Relaxed structures: In0.6875Ga0.3125As/In0.25Al0.75As0.5Sb0.5 on In0.75Al0.25As(001)

Each layer is strained to the substrate's lattice, and an alloy is one quasirandom cell.

Bulk In0.25Al0.75As0.5Sb0.5, strained in its (001) plane (12 Al, 8 As, 4 In and 8 Sb atoms), relaxed in r2SCAN+rVV10:
32
Lattice="8.4584 0 0 0 8.4584 0 0 0 12.0457" pbc="T T T"
Al 4.225 4.265 0.552
Al 0.02 4.415 0.647
Al 4.308 8.409 0.654
In 8.369 8.299 0.785
Sb 6.316 4.36 2.149
Sb 2.155 4.287 2.223
As 6.19 8.313 2.217
Sb 2.233 8.43 2.31
In 6.324 2.023 3.671
Al 2.124 2.146 3.803
Al 6.204 6.439 3.779
Al 2.253 6.337 3.9
As 4.271 6.375 5.317
Sb 8.422 6.376 5.263
Sb 0.032 2.078 5.416
Sb 4.189 2.1 5.435
Al 4.337 4.387 6.767
Al 8.333 4.282 6.867
Al 4.231 8.307 6.87
Al 0.008 8.39 6.971
Sb 2.147 4.342 8.253
As 6.293 4.37 8.257
As 2.152 8.296 8.268
As 6.315 8.324 8.26
In 6.238 2.119 9.659
In 2.241 2.003 9.756
Al 6.319 6.347 9.766
Al 2.138 6.426 9.86
As 8.441 6.304 11.117
As 4.249 6.375 11.216
Sb 8.438 2.168 11.328
As 4.277 2.076 11.398

A superlattice of the two layers (18 Al, 34 As, 6 Ga, 24 In and 14 Sb atoms), relaxed in r2SCAN:
96
Lattice="8.4584 0 0 0 8.4584 0 0 0 35.831" pbc="T T T"
In 4.233 4.327 0.708
In 8.447 4.266 0.74
Ga 4.208 8.398 0.732
In 0.019 8.443 0.848
As 6.205 0.004 2.195
As 6.329 4.234 2.242
As 2.122 4.264 2.243
As 2.254 8.431 2.248
In 6.3 6.35 3.744
In 2.174 2.134 3.757
In 6.278 2.119 3.769
In 2.159 6.332 3.82
As -0.001 2.11 5.23
As 8.43 6.354 5.237
As 4.224 2.227 5.396
As 4.263 6.241 5.37
In 8.43 4.239 6.775
Ga 4.252 4.252 6.813
In 4.251 8.448 6.784
In 8.429 8.454 6.764
As 2.212 4.323 8.195
As 2.106 8.363 8.247
As 6.345 0.004 8.338
As 6.241 4.223 8.286
In 2.144 2.117 9.635
Ga 6.309 2.112 9.647
Ga 2.147 6.343 9.62
Ga 6.314 6.342 9.634
As 0.005 6.312 10.903
As 8.357 2.137 10.991
As 4.229 6.43 11.012
As 4.325 2.013 11.093
In 4.243 4.239 12.477
In 8.443 4.249 12.514
Ga 4.259 8.435 12.482
In 8.436 8.429 12.451
As 2.21 0.004 13.87
As 6.255 8.427 13.935
As 2.132 4.205 13.998
As 6.325 4.24 14.024
In 2.163 6.372 15.449
In 2.145 2.065 15.504
In 6.321 2.089 15.489
In 6.3 6.351 15.529
As 8.455 2.151 17.018
As 0.027 6.278 16.959
As 4.242 2.073 17.096
As 4.202 6.353 17.097
Al 0.025 4.244 18.33
Al 4.213 4.212 18.359
Al 4.282 8.441 18.436
In 8.417 8.409 18.486
Sb 6.347 4.312 19.866
As 6.224 8.339 19.905
Sb 2.12 4.23 19.961
Sb 2.225 0.002 20.074
In 6.328 2.005 21.405
Al 6.232 6.438 21.436
Al 2.124 2.145 21.575
Al 2.233 6.318 21.582
Sb 8.418 6.374 22.948
As 4.28 6.37 22.96
Sb 0.024 2.073 23.144
Sb 4.201 2.096 23.159
Al 4.343 4.401 24.432
Al 8.327 4.29 24.546
Al 4.235 8.287 24.538
Al 0.008 8.377 24.655
Sb 2.149 4.35 25.902
As 6.291 4.377 25.915
As 2.155 8.291 25.926
As 6.316 8.318 25.919
In 6.248 2.122 27.296
In 2.238 2.008 27.393
Al 6.323 6.345 27.404
Al 2.139 6.425 27.503
As 8.438 6.3 28.739
As 4.256 6.378 28.822
As 4.281 2.084 29.016
Sb 8.439 2.185 28.97
Al 4.228 4.28 30.189
Al 0.017 4.436 30.33
Al 4.321 8.408 30.284
In 8.351 8.296 30.434
Sb 6.293 4.396 31.802
Sb 2.179 4.326 31.862
As 6.177 8.309 31.864
Sb 2.24 8.416 31.895
In 6.308 2.041 33.272
Al 2.145 2.136 33.343
Al 2.278 6.379 33.54
Al 6.164 6.458 33.456
Sb 8.43 6.398 34.831
Sb 0.066 2.089 34.902
Sb 4.158 2.041 35.001
As 4.244 6.464 35.014
